Relaxed structures: F-43m ScNiBi(110) on Pnma Ca2Si(011)

3 cells of ScNiBi(110) on 1 of Ca2Si(011), with [1-1-2] along [100]; the film is strained by +0.0% and −4.9% in the plane and +2.0% along its normal. The learned potential PET-MAD placed the film on the substrate, for up to three pairs of terminations. DFT then relaxed up to 6 Å on each side of the interface, with the rest of the substrate held and the rest of the film rigid, and the same atoms of each slab alone.

The interface (33 Bi, 48 Ca, 33 Ni, 33 Sc and 24 Si atoms), relaxed in r2SCAN+rVV10:
171
Lattice="7.5898 0 0 0 10.2027 0 0 0 64" pbc="T T F"
Ca 3.218 3.831 7.727
Ca 0.566 8.937 7.735
Ca 6.279 1.594 8.425
Ca 5.104 6.696 8.425
Si 1.706 1.427 8.676
Si 2.087 6.526 8.673
Ca 0.838 4.049 9.848
Si 5.488 4.102 9.803
Ca 2.957 9.148 9.844
Si 5.892 9.206 9.805
Ca 3.777 2.068 11.07
Ca 0.018 7.175 11.073
Ca 0.188 0.818 11.547
Ca 3.606 5.918 11.546
Ca 6.418 3.941 12.678
Ca 4.967 9.042 12.678
Si 1.874 3.711 12.8
Si 1.921 8.812 12.8
Si 5.669 1.395 14.038
Si 5.716 6.496 14.038
Ca 2.623 1.166 14.161
Ca 1.172 6.267 14.161
Ca 3.94 4.253 15.237
Ca 7.444 9.355 15.237
Ca 0.145 3.12 15.843
Ca 3.65 8.221 15.843
Ca 4.967 1.106 16.919
Ca 6.418 6.207 16.919
Si 1.921 0.877 17.041
Si 1.874 5.978 17.041
Si 5.669 3.662 18.279
Si 5.716 8.763 18.279
Ca 2.623 3.432 18.402
Ca 1.172 8.534 18.402
Ca 7.444 1.419 19.478
Ca 3.94 6.52 19.478
Ca 3.65 0.285 20.084
Ca 0.145 5.386 20.084
Ca 4.967 3.373 21.16
Ca 6.418 8.474 21.16
Si 1.921 3.143 21.283
Si 1.874 8.245 21.283
Si 5.716 0.827 22.521
Si 5.669 5.928 22.521
Ca 1.172 0.598 22.643
Ca 2.623 5.699 22.643
Ca 7.444 3.685 23.719
Ca 3.94 8.787 23.719
Ca 3.65 2.552 24.325
Ca 0.145 7.653 24.325
Ca 6.418 0.538 25.401
Ca 4.967 5.639 25.401
Si 1.874 0.309 25.524
Si 1.921 5.41 25.524
Ca 1.113 2.91 26.834
Si 5.716 3.094 26.762
Si 5.669 8.195 26.762
Ca 2.652 7.958 26.87
Ca 3.868 0.896 27.984
Ca 7.388 6.002 28.018
Ca 0.115 9.905 28.302
Ca 3.771 4.713 28.36
Si 2.011 2.68 29.558
Si 1.668 7.921 29.695
Ca 6.732 2.619 30.048
Ca 4.47 7.99 30.047
Si 5.832 5.307 30.805
Ca 1.537 5.249 31.037
Ca 2.015 0.353 31.437
Si 5.261 0.351 31.524
Ca 7.087 7.719 31.679
Ca 4.099 3.226 31.779
Ni 4.662 8.867 33.208
Ni 6.696 1.975 33.506
Bi 4.426 6.221 33.519
Sc 6.973 4.556 33.615
Bi 1.805 2.724 33.757
Ni 1.862 5.438 33.771
Sc 2.075 7.927 33.792
Bi 7.212 9.652 33.906
Sc 4.433 1.011 33.987
Bi 5.692 2.85 35.938
Sc 3.146 4.546 35.949
Ni 5.673 5.441 35.879
Sc 5.725 7.982 35.919
Bi 0.637 6.214 35.975
Sc 0.609 1.194 36.053
Ni 3.143 1.991 36.065
Ni 0.67 8.785 36.131
Bi 3.153 9.568 36.069
Sc 4.427 1.168 38.224
Ni 6.933 2.028 38.215
Bi 1.893 2.823 38.249
Sc 6.943 4.576 38.193
Ni 1.884 5.401 38.218
Bi 4.429 6.214 38.179
Ni 4.434 8.8 38.24
Bi 6.95 9.616 38.245
Sc 1.89 7.934 38.269
Ni 3.152 2.011 40.45
Ni 5.683 5.412 40.45
Ni 0.623 8.813 40.45
Sc 0.623 1.159 40.452
Bi 5.69 2.812 40.452
Sc 3.153 4.56 40.452
Bi 0.63 6.213 40.452
Sc 5.683 7.961 40.452
Bi 3.16 9.613 40.452
Sc 4.418 1.159 42.685
Ni 6.947 2.011 42.684
Bi 1.895 2.812 42.687
Sc 6.948 4.56 42.685
Ni 1.887 5.412 42.684
Bi 4.425 6.213 42.687
Sc 1.888 7.961 42.685
Ni 4.418 8.813 42.684
Bi 6.955 9.613 42.687
Sc 0.623 1.159 44.92
Ni 3.152 2.011 44.918
Bi 5.69 2.812 44.92
Sc 3.153 4.56 44.92
Ni 5.683 5.412 44.918
Bi 0.63 6.213 44.92
Sc 5.683 7.961 44.92
Ni 0.623 8.813 44.918
Bi 3.16 9.613 44.92
Sc 4.418 1.159 47.154
Ni 6.947 2.011 47.152
Bi 1.895 2.812 47.154
Sc 6.948 4.56 47.154
Ni 1.887 5.412 47.152
Bi 4.425 6.213 47.154
Sc 1.888 7.961 47.154
Ni 4.418 8.813 47.152
Bi 6.955 9.613 47.154
Sc 0.623 1.159 49.388
Ni 3.152 2.011 49.386
Bi 5.69 2.812 49.389
Sc 3.153 4.56 49.388
Ni 5.683 5.412 49.386
Bi 0.63 6.213 49.389
Sc 5.683 7.961 49.388
Ni 0.623 8.813 49.386
Bi 3.16 9.613 49.389
Sc 4.418 1.157 51.597
Ni 6.951 2.007 51.591
Bi 1.894 2.811 51.614
Sc 6.948 4.558 51.597
Ni 1.891 5.408 51.591
Bi 4.424 6.212 51.614
Sc 1.888 7.959 51.597
Ni 4.421 8.809 51.591
Bi 6.954 9.613 51.614
Ni 3.144 2.012 53.839
Bi 5.67 2.821 53.797
Ni 5.674 5.413 53.839
Bi 0.61 6.222 53.797
Ni 0.614 8.814 53.839
Bi 3.14 9.623 53.797
Sc 0.627 1.161 53.877
Sc 3.157 4.562 53.877
Sc 5.687 7.963 53.877
Ni 7.017 1.94 55.86
Ni 1.957 5.341 55.86
Ni 4.487 8.742 55.86
Sc 4.49 1.093 55.96
Sc 7.02 4.494 55.96
Sc 1.96 7.895 55.96
Bi 1.93 2.75 56.254
Bi 4.46 6.151 56.254
Bi 6.99 9.551 56.254

The strained slab of F-43m ScNiBi(110) alone (33 Bi, 33 Ni and 33 Sc atoms), relaxed in r2SCAN+rVV10:
99
Lattice="7.5898 0 0 0 10.2027 0 0 0 35.84" pbc="T T F"
Bi 1.866 2.739 6.539
Bi 4.396 6.139 6.539
Bi 6.926 9.54 6.539
Sc 4.406 1.093 6.898
Sc 6.936 4.494 6.898
Sc 1.876 7.895 6.898
Ni 6.901 1.953 6.978
Ni 1.841 5.354 6.978
Ni 4.371 8.755 6.978
Sc 0.513 1.216 8.96
Ni 3.063 2.035 8.993
Bi 5.554 2.864 9.037
Sc 3.043 4.617 8.961
Ni 5.593 5.436 8.993
Bi 0.494 6.264 9.037
Sc 5.573 8.018 8.96
Ni 0.533 8.837 8.993
Bi 3.024 9.665 9.037
Sc 4.309 1.196 11.239
Ni 6.832 2.05 11.241
Bi 1.786 2.853 11.213
Sc 6.839 4.597 11.239
Ni 1.772 5.451 11.241
Bi 4.316 6.254 11.213
Sc 1.779 7.998 11.239
Ni 4.302 8.851 11.241
Bi 6.846 9.655 11.213
Sc 0.507 1.205 13.453
Ni 3.036 2.057 13.451
Bi 5.573 2.857 13.454
Sc 3.037 4.606 13.453
Ni 5.566 5.458 13.451
Bi 0.513 6.258 13.454
Sc 5.566 8.007 13.453
Ni 0.506 8.858 13.451
Bi 3.043 9.659 13.454
Sc 4.301 1.205 15.687
Ni 6.831 2.057 15.685
Bi 1.778 2.857 15.688
Sc 6.832 4.606 15.687
Ni 1.771 5.458 15.685
Bi 4.308 6.258 15.688
Sc 1.772 8.007 15.687
Ni 4.301 8.858 15.685
Bi 6.838 9.659 15.688
Sc 0.507 1.205 17.921
Ni 3.036 2.057 17.919
Bi 5.573 2.857 17.922
Sc 3.037 4.606 17.921
Ni 5.566 5.458 17.919
Bi 0.513 6.258 17.922
Sc 5.566 8.007 17.921
Ni 0.506 8.858 17.919
Bi 3.043 9.659 17.922
Sc 4.301 1.205 20.155
Ni 6.831 2.057 20.153
Bi 1.778 2.857 20.155
Sc 6.832 4.606 20.155
Ni 1.771 5.458 20.153
Bi 4.308 6.258 20.155
Sc 1.772 8.007 20.155
Ni 4.301 8.858 20.153
Bi 6.838 9.659 20.155
Sc 0.507 1.205 22.389
Ni 3.036 2.057 22.387
Bi 5.573 2.857 22.39
Sc 3.037 4.606 22.389
Ni 5.566 5.458 22.387
Bi 0.513 6.258 22.39
Sc 5.566 8.007 22.389
Ni 0.506 8.858 22.387
Bi 3.043 9.659 22.39
Sc 4.301 1.203 24.599
Ni 6.834 2.053 24.593
Bi 1.778 2.857 24.615
Sc 6.831 4.604 24.599
Ni 1.774 5.454 24.593
Bi 4.307 6.258 24.615
Sc 1.771 8.005 24.599
Ni 4.304 8.855 24.593
Bi 6.837 9.659 24.615
Ni 3.027 2.058 26.84
Bi 5.553 2.867 26.798
Ni 5.557 5.459 26.84
Bi 0.494 6.268 26.798
Ni 0.497 8.86 26.84
Bi 3.023 9.668 26.798
Sc 0.51 1.207 26.878
Sc 3.04 4.608 26.878
Sc 5.57 8.009 26.878
Ni 6.9 1.986 28.861
Ni 1.84 5.387 28.861
Ni 4.37 8.788 28.861
Sc 4.373 1.139 28.961
Sc 6.903 4.54 28.961
Sc 1.843 7.941 28.961
Bi 1.813 2.795 29.255
Bi 4.343 6.196 29.255
Bi 6.873 9.597 29.255
